Relaxed point defects in Ru2SeS3 (P21)

Each is one defect in a periodic cell, named by the atoms that it adds and removes. Nearby atoms may have rearranged, and its site needn't be the most stable one. Unless it was free, the lattice is the bulk crystal's, which may come from another functional.

Sb in place of one Se atom (Ru16S24SbSe7, charge -1), loosely relaxed in r2SCAN:
48
Lattice="-5.6466 5.7207 -5.7286 -5.6466 -5.7207 -5.7286 -5.794 5.7207 5.7182" pbc="T T T"
S -7.828 -2.176 -7.824
S -13.55 3.529 -7.826
S -7.824 3.555 -7.831
Ru -8.448 0.054 -7.16
Ru -11.362 2.789 -7.247
Se -10.689 -0.642 -6.495
S -9.147 2.24 -6.534
Se -6.32 -3.497 -4.983
Se -12.043 2.223 -4.993
Se -6.321 2.23 -4.978
S -7.859 5.114 -4.958
S -7.875 -0.606 -4.938
S -13.587 5.128 -4.933
Ru -8.566 -2.813 -4.294
Ru -11.372 0.003 -4.259
Ru -5.672 -0.001 -4.27
Ru -14.282 2.91 -4.306
Ru -8.561 2.913 -4.3
Ru -5.667 5.709 -4.251
Ru -11.411 5.744 -4.178
S -5.028 -2.185 -3.611
S -9.181 0.679 -3.647
S -5.012 3.543 -3.617
S -10.737 3.56 -3.616
S -14.902 6.396 -3.646
S -9.194 6.404 -3.636
S -6.392 0.732 -2.171
S -12.013 0.701 -2.147
S -7.907 3.543 -2.104
S -12.088 6.428 -2.078
S -6.366 6.351 -2.14
Ru -2.73 0.071 -1.466
Ru -11.403 2.869 -1.503
Ru -5.693 2.885 -1.493
Ru -8.53 5.756 -1.457
Ru -11.42 8.591 -1.485
Ru -8.542 0.056 -1.448
Se -10.748 -0.626 -0.77
S -3.474 2.24 -0.814
S -9.207 2.255 -0.808
Se -10.768 5.094 -0.759
S -9.205 7.971 -0.808
Sb -5.023 -0.647 -0.746
Se -6.392 2.23 0.753
S -7.949 5.114 0.779
Ru -8.638 2.914 1.427
S -5.088 3.547 2.112
S -9.239 6.396 2.08

Sb in place of one Se atom (Ru16S24SbSe7, charge +1), loosely relaxed in r2SCAN:
48
Lattice="-5.6466 5.7207 -5.7286 -5.6466 -5.7207 -5.7286 -5.794 5.7207 5.7182" pbc="T T T"
Ru -11.313 0.004 -9.972
S -7.826 -2.18 -7.836
S -13.579 3.519 -7.831
S -7.833 3.554 -7.832
Ru -8.422 0.058 -7.196
Ru -11.414 2.805 -7.205
Se -10.681 -0.634 -6.484
S -9.148 2.252 -6.531
Se -6.323 -3.485 -4.979
Se -12.065 2.19 -4.979
Se -6.319 2.24 -4.965
S -7.867 -0.611 -4.942
S -13.626 5.106 -4.941
S -7.862 5.116 -4.94
Ru -11.366 -0.015 -4.256
Ru -5.66 0 -4.272
Ru -8.567 2.907 -4.306
Ru -11.47 5.665 -4.168
S -9.168 0.669 -3.659
S -14.902 6.405 -3.661
S -5.038 -2.177 -3.605
S -10.736 3.509 -3.632
S -5.013 3.548 -3.616
S -9.189 6.386 -3.629
S -6.401 0.738 -2.176
S -6.343 6.363 -2.152
S -11.999 0.689 -2.149
S -7.904 3.539 -2.102
S -12.08 6.487 -2.077
Ru -8.537 0.05 -1.457
Ru -2.721 0.089 -1.46
Ru -11.399 2.879 -1.505
Ru -5.681 2.877 -1.486
Ru -11.42 8.592 -1.493
Ru -8.509 5.781 -1.449
Se -10.754 -0.619 -0.764
Sb -4.97 -0.596 -0.772
S -9.201 2.259 -0.813
S -3.465 2.263 -0.812
Se -10.738 5.091 -0.764
S -9.218 7.987 -0.799
Se -6.409 2.219 0.763
S -7.945 5.114 0.792
Ru -8.644 2.909 1.43
Ru -2.925 2.899 1.43
Ru -8.645 8.626 1.423
S -5.084 3.533 2.104
S -9.228 6.396 2.074

Sb in place of one Se atom (Ru16S24SbSe7, charge +3), loosely relaxed in r2SCAN:
48
Lattice="-5.6466 5.7207 -5.7286 -5.6466 -5.7207 -5.7286 -5.794 5.7207 5.7182" pbc="T T T"
Ru -11.306 0.01 -9.964
S -7.827 -2.177 -7.837
S -13.584 3.523 -7.831
S -7.835 3.552 -7.832
Ru -8.404 0.055 -7.213
Ru -11.418 2.801 -7.219
Se -10.678 -0.644 -6.492
S -9.139 2.256 -6.541
Se -6.321 -3.491 -4.977
Se -12.068 2.184 -4.985
Se -6.312 2.256 -4.971
S -13.644 5.106 -4.963
S -7.877 -0.613 -4.944
S -7.874 5.12 -4.931
Ru -8.562 2.914 -4.312
Ru -5.657 0.001 -4.237
Ru -11.49 5.643 -4.13
S -9.173 0.667 -3.68
S -14.903 6.41 -3.68
S -5.027 -2.178 -3.615
S -10.723 3.499 -3.649
S -5.01 3.543 -3.614
S -9.189 6.391 -3.613
S -11.996 0.692 -2.157
S -6.447 0.756 -2.209
S -7.91 3.541 -2.097
S -6.339 6.353 -2.142
S -12.078 6.507 -2.06
Ru -8.528 0.062 -1.472
Ru -5.677 2.824 -1.487
Ru -11.406 2.888 -1.507
Ru -11.42 8.596 -1.494
Ru -2.707 0.1 -1.449
Ru -8.504 5.788 -1.439
Se -10.764 -0.609 -0.762
Sb -4.951 -0.615 -0.757
S -9.195 2.271 -0.815
S -3.457 2.272 -0.796
Se -10.732 5.09 -0.755
S -9.218 7.992 -0.793
Se -6.407 2.203 0.776
S -7.945 5.111 0.795
Ru -8.641 2.913 1.418
Ru -2.928 2.898 1.431
Ru -8.647 8.627 1.422
Ru -5.72 5.696 1.464
S -5.093 3.533 2.109
S -9.229 6.4 2.081

Ca in place of one Ru atom (CaRu15S24Se8), loosely relaxed in r2SCAN:
48
Lattice="-5.6466 5.7207 -5.7286 -5.6466 -5.7207 -5.7286 -5.794 5.7207 5.7182" pbc="T T T"
S -12.001 0.677 -7.851
S -7.83 -2.19 -7.812
S -13.583 3.506 -7.809
S -7.797 3.587 -7.643
Ru -8.435 0 -7.17
Ru -11.394 2.85 -7.182
Se -10.679 -0.635 -6.488
S -9.129 2.263 -6.53
Se -6.329 -3.506 -4.977
Se -6.319 2.236 -4.982
S -7.88 -0.606 -4.939
Se -12.025 2.24 -4.948
S -13.61 5.084 -4.944
S -7.897 5.124 -4.919
Ru -5.707 0.016 -4.254
Ru -8.559 2.907 -4.308
Ru -11.355 0.026 -4.246
Ru -11.365 5.711 -4.25
Ru -5.684 5.689 -4.25
S -9.152 0.65 -3.673
S -10.728 3.547 -3.62
S -5.021 3.525 -3.63
S -14.927 6.187 -3.617
S -9.185 6.39 -3.649
S -5.275 -2.114 -3.529
S -12.062 0.686 -2.122
S -6.344 0.687 -2.132
S -7.901 3.52 -2.127
S -12.068 6.4 -2.135
Ru -8.509 0.011 -1.491
Ru -11.414 2.862 -1.515
Ru -5.666 2.859 -1.512
Ru -8.523 5.801 -1.457
Ru -11.407 8.577 -1.477
Ru -2.8 0.065 -1.41
S -9.209 2.184 -1.046
Se -10.756 -0.641 -0.773
Se -5.049 -0.637 -0.755
S -3.477 2.262 -0.811
Se -10.763 5.092 -0.768
S -9.208 7.961 -0.81
Se -6.279 2.205 0.709
S -7.881 5.313 0.742
Ca -8.773 2.942 1.393
Ru -2.926 2.897 1.435
Ru -8.634 8.616 1.433
S -5.081 3.539 2.102
S -9.232 6.404 2.085

Ca in place of one Ru atom (CaRu15S24Se8, charge +2, atomic moments summing to 1.8 μB), relaxed in r2SCAN:
48
Lattice="-5.6466 5.7207 -5.7286 -5.6466 -5.7207 -5.7286 -5.794 5.7207 5.7182" pbc="T T T"
S -7.828 -2.196 -7.812
S -11.99 0.665 -7.843
S -13.621 3.497 -7.804
S -7.772 3.595 -7.632
Ru -8.425 0.011 -7.173
Ru -11.36 2.848 -7.181
Se -10.67 -0.642 -6.493
S -9.105 2.249 -6.537
Se -6.328 -3.532 -4.993
S -7.88 -0.6 -4.952
Se -6.316 2.236 -4.979
Se -12.013 2.245 -4.935
S -13.603 5.084 -4.936
S -7.894 5.125 -4.912
Ru -11.338 0.024 -4.252
Ru -5.666 0.001 -4.252
Ru -14.276 2.9 -4.294
Ru -8.552 2.912 -4.309
Ru -11.375 5.72 -4.251
Ru -5.671 5.689 -4.244
S -9.136 0.645 -3.685
S -9.187 6.391 -3.652
S -5.012 3.52 -3.625
S -10.722 3.561 -3.623
S -14.911 6.197 -3.625
S -5.434 -2.07 -3.483
S -12.047 0.677 -2.128
S -6.335 0.683 -2.122
S -7.885 3.526 -2.112
S -12.069 6.394 -2.14
Ru -8.498 0.001 -1.487
Ru -5.669 2.849 -1.507
Ru -11.399 2.857 -1.504
Ru -8.515 5.792 -1.455
Ru -11.411 8.568 -1.488
Ru -2.792 0.055 -1.426
S -9.203 2.162 -1.092
Se -10.752 -0.644 -0.771
S -3.473 2.257 -0.798
Se -10.752 5.091 -0.782
S -9.208 7.964 -0.793
Se -5.037 -0.625 -0.747
Se -6.341 2.219 0.721
S -7.855 5.316 0.738
Ru -2.938 2.886 1.435
Ca -8.914 3.005 1.379
S -5.09 3.532 2.084
S -9.207 6.406 2.084

Ca in place of one Ru atom (CaRu15S24Se8, charge +4, atomic moments summing to 1.8 μB), loosely relaxed in r2SCAN:
48
Lattice="-5.6466 5.7207 -5.7286 -5.6466 -5.7207 -5.7286 -5.794 5.7207 5.7182" pbc="T T T"
S -7.824 -2.195 -7.818
S -11.979 0.657 -7.844
S -13.642 3.501 -7.789
S -7.748 3.612 -7.6
Ru -8.424 0.02 -7.181
Ru -11.343 2.851 -7.193
Se -10.664 -0.65 -6.502
S -9.102 2.243 -6.545
Se -6.314 -3.547 -5.017
S -7.89 -0.594 -4.963
Se -6.315 2.228 -4.975
Se -12.003 2.26 -4.935
S -13.608 5.094 -4.94
S -7.897 5.129 -4.904
Ru -14.275 2.896 -4.303
Ru -8.554 2.909 -4.313
Ru -11.38 5.723 -4.25
Ru -11.342 -0.007 -4.245
Ru -5.655 -0.023 -4.247
Ru -5.676 5.686 -4.245
S -9.124 0.66 -3.692
S -9.181 6.393 -3.657
S -5.008 3.514 -3.629
S -10.714 3.565 -3.623
S -14.922 6.197 -3.629
S -5.54 -2.06 -3.471
S -12.04 0.676 -2.119
S -6.329 0.677 -2.112
S -7.879 3.507 -2.119
S -12.07 6.391 -2.142
Ru -8.503 -0.002 -1.482
Ru -5.667 2.845 -1.509
Ru -11.399 2.853 -1.498
Ru -11.411 8.56 -1.497
Ru -2.784 0.055 -1.434
Ru -8.507 5.77 -1.437
S -9.197 2.163 -1.075
Se -10.751 -0.647 -0.774
S -3.466 2.261 -0.804
Se -10.761 5.085 -0.787
S -9.215 7.958 -0.785
Se -5.029 -0.621 -0.748
Se -6.352 2.219 0.71
S -7.815 5.377 0.702
Ru -2.93 2.892 1.438
Ca -8.951 3.054 1.425
S -5.089 3.512 2.081
S -9.206 6.399 2.088

Ca in place of one Ru atom (CaRu15S24Se8, charge +1, atomic moments summing to 0.9 μB), loosely relaxed in r2SCAN:
48
Lattice="-5.6466 5.7207 -5.7286 -5.6466 -5.7207 -5.7286 -5.794 5.7207 5.7182" pbc="T T T"
S -7.827 -2.192 -7.81
S -11.992 0.665 -7.845
S -13.614 3.5 -7.801
S -7.792 3.58 -7.667
Ru -8.426 0.001 -7.173
Ru -11.364 2.848 -7.188
Se -10.669 -0.642 -6.49
S -9.108 2.257 -6.531
Se -6.327 -3.532 -5.002
S -7.881 -0.601 -4.954
Se -6.317 2.242 -4.978
Se -12.017 2.244 -4.939
S -13.605 5.088 -4.945
S -7.891 5.124 -4.919
Ru -11.337 0.026 -4.252
Ru -5.665 0.004 -4.252
Ru -14.275 2.897 -4.294
Ru -8.55 2.909 -4.312
Ru -11.37 5.719 -4.25
Ru -5.672 5.688 -4.245
S -9.137 0.649 -3.677
S -5.01 3.521 -3.614
S -10.721 3.557 -3.626
S -14.908 6.197 -3.624
S -9.186 6.391 -3.647
S -5.433 -2.069 -3.486
S -12.046 0.677 -2.124
S -6.333 0.688 -2.119
S -7.893 3.521 -2.128
S -12.068 6.399 -2.136
Ru -8.502 0.004 -1.497
Ru -11.406 2.856 -1.511
Ru -5.669 2.853 -1.5
Ru -8.515 5.797 -1.455
Ru -11.407 8.567 -1.474
Ru -2.784 0.057 -1.413
S -9.193 2.178 -1.06
Se -10.748 -0.648 -0.773
S -3.48 2.256 -0.808
Se -10.75 5.088 -0.785
S -9.21 7.955 -0.801
Se -5.031 -0.626 -0.747
Se -6.342 2.222 0.729
S -7.859 5.306 0.739
Ru -2.937 2.888 1.435
Ca -8.913 2.997 1.381
S -5.093 3.535 2.093
S -9.202 6.405 2.087

Ca in place of one Ru atom (CaRu15S24Se8, charge +3, atomic moments summing to 2.7 μB), loosely relaxed in r2SCAN:
48
Lattice="-5.6466 5.7207 -5.7286 -5.6466 -5.7207 -5.7286 -5.794 5.7207 5.7182" pbc="T T T"
S -7.83 -2.193 -7.814
S -11.983 0.66 -7.843
S -13.619 3.491 -7.801
S -7.771 3.601 -7.621
Ru -8.427 0.022 -7.177
Ru -11.359 2.841 -7.181
Se -10.666 -0.65 -6.5
S -9.109 2.251 -6.539
Se -6.331 -3.529 -4.989
S -7.884 -0.605 -4.951
Se -6.321 2.233 -4.977
Se -12.013 2.261 -4.933
S -13.61 5.092 -4.937
S -7.896 5.126 -4.906
Ru -5.668 -0.003 -4.253
Ru -14.28 2.903 -4.299
Ru -8.558 2.91 -4.309
Ru -11.376 5.721 -4.252
Ru -11.352 -0.005 -4.246
Ru -5.675 5.693 -4.244
S -9.133 0.652 -3.691
S -9.181 6.391 -3.659
S -5.016 3.518 -3.631
S -10.72 3.562 -3.617
S -14.928 6.206 -3.623
S -5.417 -2.082 -3.487
S -12.051 0.677 -2.116
S -6.337 0.674 -2.12
S -7.883 3.503 -2.115
S -12.071 6.399 -2.145
Ru -8.507 -0.004 -1.482
Ru -5.666 2.845 -1.511
Ru -11.403 2.855 -1.504
Ru -11.415 8.565 -1.486
Ru -2.793 0.059 -1.426
Ru -8.511 5.767 -1.439
S -9.213 2.152 -1.08
Se -10.758 -0.647 -0.771
Se -5.039 -0.628 -0.752
S -3.466 2.261 -0.805
Se -10.768 5.087 -0.782
S -9.216 7.962 -0.798
Se -6.323 2.214 0.704
S -7.825 5.396 0.703
Ru -2.934 2.889 1.435
Ca -8.869 3.037 1.386
S -5.085 3.512 2.097
S -9.219 6.404 2.097

V in place of one Ru atom (Ru15S24Se8V, charge +3, atomic moments summing to 1.7 μB), loosely relaxed in r2SCAN:
48
Lattice="-5.6466 5.7207 -5.7286 -5.6466 -5.7207 -5.7286 -5.794 5.7207 5.7182" pbc="T T T"
S -11.995 0.672 -7.853
S -7.842 -2.198 -7.822
S -13.582 3.511 -7.824
S -7.832 3.551 -7.762
Ru -8.437 0.035 -7.176
Ru -11.363 2.856 -7.198
Se -10.692 -0.635 -6.494
S -9.132 2.255 -6.543
Se -6.325 -3.509 -4.98
Se -12.029 2.235 -4.96
Se -6.322 2.223 -4.981
S -7.885 -0.609 -4.942
S -13.611 5.105 -4.946
S -7.891 5.112 -4.925
Ru -8.562 2.905 -4.309
Ru -11.377 -0.007 -4.248
Ru -5.655 -0.002 -4.238
Ru -11.386 5.722 -4.247
Ru -5.679 5.707 -4.244
S -9.156 0.657 -3.662
S -14.914 6.33 -3.65
S -9.178 6.394 -3.651
S -5.109 -2.174 -3.56
S -10.735 3.547 -3.614
S -5.017 3.53 -3.618
S -12.059 0.673 -2.132
S -6.353 0.677 -2.123
S -7.902 3.529 -2.119
S -12.072 6.401 -2.129
Ru -8.517 0.028 -1.461
Ru -11.414 2.858 -1.493
Ru -5.693 2.855 -1.507
Ru -11.414 8.571 -1.5
Ru -2.804 0.062 -1.434
Ru -8.52 5.776 -1.441
S -9.2 2.205 -0.892
Se -10.776 -0.643 -0.767
Se -5.045 -0.629 -0.759
S -3.478 2.262 -0.805
Se -10.759 5.083 -0.765
S -9.206 7.978 -0.808
Se -6.373 2.227 0.735
S -7.918 5.201 0.768
Ru -2.927 2.895 1.425
V -8.714 2.973 1.362
Ru -8.642 8.622 1.434
S -5.093 3.531 2.108
S -9.242 6.419 2.093

V in place of one Ru atom (Ru15S24Se8V, charge +1, atomic moments summing to 1.7 μB), loosely relaxed in r2SCAN:
48
Lattice="-5.6466 5.7207 -5.7286 -5.6466 -5.7207 -5.7286 -5.794 5.7207 5.7182" pbc="T T T"
S -7.836 -2.19 -7.819
S -11.998 0.679 -7.846
S -13.571 3.519 -7.817
S -7.839 3.552 -7.772
Ru -8.438 0.035 -7.176
Ru -11.356 2.855 -7.202
Se -10.684 -0.633 -6.498
S -9.134 2.25 -6.539
Se -6.337 -3.51 -4.982
Se -12.036 2.235 -4.964
Se -6.323 2.223 -4.978
S -7.88 -0.612 -4.94
S -13.606 5.102 -4.947
S -7.887 5.111 -4.927
Ru -11.372 0.004 -4.254
Ru -8.559 2.906 -4.303
Ru -5.663 -0.004 -4.247
Ru -11.391 5.716 -4.249
Ru -5.675 5.714 -4.247
S -9.164 0.663 -3.66
S -5.098 -2.176 -3.566
S -10.731 3.546 -3.62
S -5.02 3.534 -3.618
S -14.909 6.337 -3.647
S -9.184 6.389 -3.644
S -12.061 0.68 -2.128
S -6.346 0.675 -2.127
S -7.899 3.529 -2.115
S -12.069 6.4 -2.131
Ru -8.519 0.028 -1.463
Ru -11.414 2.857 -1.496
Ru -5.698 2.858 -1.499
Ru -11.417 8.573 -1.497
Ru -2.8 0.055 -1.442
Ru -8.52 5.767 -1.449
S -9.201 2.21 -0.897
Se -10.768 -0.64 -0.772
Se -5.047 -0.629 -0.756
S -3.485 2.253 -0.803
Se -10.763 5.086 -0.769
S -9.21 7.967 -0.808
Se -6.381 2.227 0.74
S -7.908 5.187 0.775
Ru -2.925 2.895 1.435
V -8.727 2.972 1.362
Ru -8.641 8.621 1.435
S -5.091 3.541 2.11
S -9.248 6.409 2.097

V in place of one Ru atom (Ru15S24Se8V, charge -1, atomic moments summing to 1.9 μB), loosely relaxed in r2SCAN:
48
Lattice="-5.6466 5.7207 -5.7286 -5.6466 -5.7207 -5.7286 -5.794 5.7207 5.7182" pbc="T T T"
S -12.001 0.686 -7.855
S -7.829 -2.182 -7.825
S -13.556 3.534 -7.829
S -7.812 3.569 -7.833
Ru -8.449 0.03 -7.16
Ru -11.363 2.852 -7.206
Se -10.688 -0.639 -6.492
S -9.167 2.22 -6.485
Se -6.335 -3.497 -4.976
Se -12.044 2.229 -4.974
Se -6.329 2.227 -4.99
S -7.879 5.107 -4.952
S -7.878 -0.612 -4.932
S -13.6 5.095 -4.947
Ru -11.38 0.007 -4.255
Ru -5.679 0.005 -4.253
Ru -14.286 2.904 -4.301
Ru -8.566 2.906 -4.298
Ru -11.381 5.712 -4.253
Ru -5.676 5.709 -4.246
S -9.182 6.396 -3.653
S -5.06 -2.171 -3.592
S -9.179 0.677 -3.632
S -10.732 3.544 -3.61
S -5.016 3.539 -3.622
S -14.922 6.354 -3.624
S -7.872 3.568 -2.151
S -12.073 0.688 -2.133
S -6.356 0.686 -2.132
S -12.074 6.404 -2.132
Ru -8.519 0.027 -1.453
Ru -11.427 2.861 -1.499
Ru -5.684 2.863 -1.508
Ru -8.518 5.777 -1.466
Ru -11.412 8.575 -1.501
Ru -2.804 0.058 -1.446
Se -10.761 -0.643 -0.766
Se -5.042 -0.639 -0.762
S -9.239 2.205 -0.788
S -3.494 2.246 -0.802
Se -10.758 5.083 -0.771
S -9.215 7.962 -0.809
Se -6.383 2.223 0.724
S -7.93 5.15 0.758
V -8.663 2.906 1.427
Ru -2.922 2.904 1.433
S -5.084 3.538 2.101
S -9.253 6.407 2.08

V in place of one Ru atom (Ru15S24Se8V, charge +2, atomic moments summing to 2.7 μB), loosely relaxed in r2SCAN:
48
Lattice="-5.6466 5.7207 -5.7286 -5.6466 -5.7207 -5.7286 -5.794 5.7207 5.7182" pbc="T T T"
S -7.839 -2.191 -7.82
S -11.995 0.678 -7.846
S -13.577 3.515 -7.819
S -7.843 3.554 -7.774
Ru -8.438 0.04 -7.17
Ru -11.363 2.855 -7.202
Se -10.687 -0.638 -6.496
S -9.138 2.256 -6.535
Se -6.331 -3.512 -4.978
Se -12.032 2.236 -4.96
Se -6.322 2.221 -4.981
S -7.881 -0.61 -4.942
S -13.608 5.108 -4.947
S -7.891 5.112 -4.933
Ru -14.287 2.905 -4.294
Ru -8.56 2.904 -4.302
Ru -11.369 -0.001 -4.247
Ru -5.654 -0.007 -4.242
Ru -11.383 5.716 -4.245
Ru -5.676 5.707 -4.243
S -9.159 0.663 -3.661
S -5.098 -2.18 -3.565
S -10.73 3.547 -3.618
S -5.02 3.533 -3.619
S -14.91 6.338 -3.648
S -9.178 6.391 -3.646
S -12.063 0.678 -2.125
S -6.348 0.673 -2.127
S -7.9 3.528 -2.118
S -12.071 6.397 -2.134
Ru -8.52 0.027 -1.46
Ru -11.42 2.858 -1.494
Ru -5.7 2.856 -1.504
Ru -11.422 8.57 -1.503
Ru -2.803 0.059 -1.442
Ru -8.519 5.771 -1.446
S -9.203 2.211 -0.899
Se -10.77 -0.644 -0.769
Se -5.05 -0.63 -0.758
S -3.483 2.257 -0.801
Se -10.764 5.085 -0.77
S -9.211 7.969 -0.805
Se -6.377 2.225 0.737
S -7.907 5.197 0.765
Ru -2.924 2.894 1.433
V -8.721 2.973 1.363
S -5.089 3.538 2.11
S -9.242 6.415 2.093

V in place of one Ru atom (Ru35S54Se18V, atomic moments summing to 2.5 μB), relaxed in r2SCAN:
108
Lattice="-5.7203 11.4414 -0.0052 0.1474 -5.7207 -11.4468 -11.5143 0 5.713" pbc="T T T"
Ru -2.778 -2.818 -10.013
Ru -5.595 -0.001 -9.97
Ru -5.602 5.707 -9.969
S -3.387 -5.043 -9.368
S -4.939 -2.17 -9.351
S -3.389 0.676 -9.367
S -4.946 3.538 -9.348
S -6.277 -5.034 -7.838
S -7.832 -2.183 -7.825
S -2.121 -2.184 -7.804
S -6.283 0.693 -7.839
S -7.835 3.541 -7.814
S -6.283 6.406 -7.832
Ru -8.444 -5.685 -7.182
Ru -5.618 -2.86 -7.221
Ru -2.728 0.045 -7.164
Ru -8.448 0.061 -7.177
Ru -11.347 2.86 -7.217
Ru -5.628 2.86 -7.212
Ru -8.445 5.767 -7.169
S -9.143 -3.495 -6.605
S -3.415 -3.473 -6.538
Se -10.688 -0.635 -6.499
Se -4.966 -0.633 -6.494
S -3.418 2.244 -6.534
S -9.136 2.252 -6.543
Se -10.684 5.081 -6.496
Se -4.965 5.081 -6.487
Se -12.049 -3.503 -4.972
Se -6.295 -3.502 -4.981
Se -12.049 2.228 -4.972
Se -6.321 2.236 -4.962
Se -6.328 7.944 -4.958
S -13.601 -0.613 -4.928
S -7.857 -0.551 -4.937
S -2.154 -0.612 -4.917
S -13.599 5.099 -4.927
S -7.873 5.111 -4.923
V -8.592 -2.81 -4.296
Ru -2.846 -2.81 -4.288
Ru -11.401 0.007 -4.252
Ru -14.292 2.899 -4.3
Ru -8.567 2.915 -4.293
Ru -2.847 2.907 -4.287
Ru -5.657 0.014 -4.244
Ru -11.376 5.718 -4.25
Ru -5.663 5.723 -4.243
S -9.176 6.4 -3.65
S -10.792 -2.157 -3.604
S -5.013 -2.168 -3.625
S -9.176 0.686 -3.649
S -3.454 0.68 -3.643
S -10.732 3.551 -3.628
S -5.009 3.554 -3.621
S -14.917 6.335 -3.642
S -12.079 0.694 -2.119
S -6.351 0.694 -2.109
S -13.63 3.534 -2.093
S -7.907 3.542 -2.093
S -12.072 6.409 -2.115
S -6.354 6.411 -2.112
S -7.909 9.26 -2.091
S -7.899 -2.161 -2.03
Ru -11.434 -2.861 -1.484
Ru -11.422 2.861 -1.497
Ru -5.7 2.862 -1.49
Ru -11.415 8.58 -1.483
Ru -5.702 8.581 -1.488
Ru -2.798 0.046 -1.441
Ru -8.519 0.056 -1.434
Ru -14.236 5.753 -1.442
Ru -8.518 5.767 -1.447
Se -10.764 -0.634 -0.772
Se -5.036 -0.636 -0.766
S -3.491 2.247 -0.811
S -9.213 2.253 -0.819
Se -10.759 5.084 -0.773
Se -5.041 5.084 -0.768
S -14.932 7.969 -0.815
S -9.209 7.966 -0.817
Se -12.122 2.224 0.75
S -7.951 -0.61 0.806
Se -6.402 2.225 0.755
S -13.668 5.107 0.799
S -7.951 5.107 0.797
Se -12.119 7.945 0.758
Se -6.405 7.941 0.756
S -7.954 10.825 0.8
Ru -8.642 2.909 1.421
Ru -14.364 8.625 1.431
Ru -8.644 8.627 1.429
Ru -11.459 0.001 1.471
Ru -5.74 0 1.479
Ru -11.46 5.721 1.472
S -9.25 0.674 2.067
S -10.809 3.55 2.089
S -14.972 6.4 2.071
S -9.255 6.399 2.069
S -16.526 9.27 2.093
S -10.806 9.271 2.098
S -12.151 0.689 3.603
S -13.705 3.541 3.629
S -12.15 6.411 3.605
S -13.7 9.253 3.629
Ru -11.5 2.86 4.217
Ru -14.315 5.767 4.273
S -15.006 7.964 4.904
Se -16.556 10.802 4.942
